Relaxed crystal structures

Li2MnI6 (R-3), relaxed in r2SCAN+rVV10:
{"group": "R-3", "cell": {"a": 7.066, "c": 19.713}, "sites": [["Li", "6c", 0, 0, 0.3305], ["Mn", "3a", 0, 0, 0], ["I", "18f", 0.0088, 0.3152, 0.081]]}

MnGe2I6 (P-31m), relaxed in r2SCAN+rVV10:
{"group": "P-31m", "cell": {"a": 7.272, "c": 6.855}, "sites": [["Mn", "1a", 0, 0, 0], ["Ge", "2c", "1/3", "2/3", 0], ["I", "6k", 0.3243, 0, 0.2488]]}
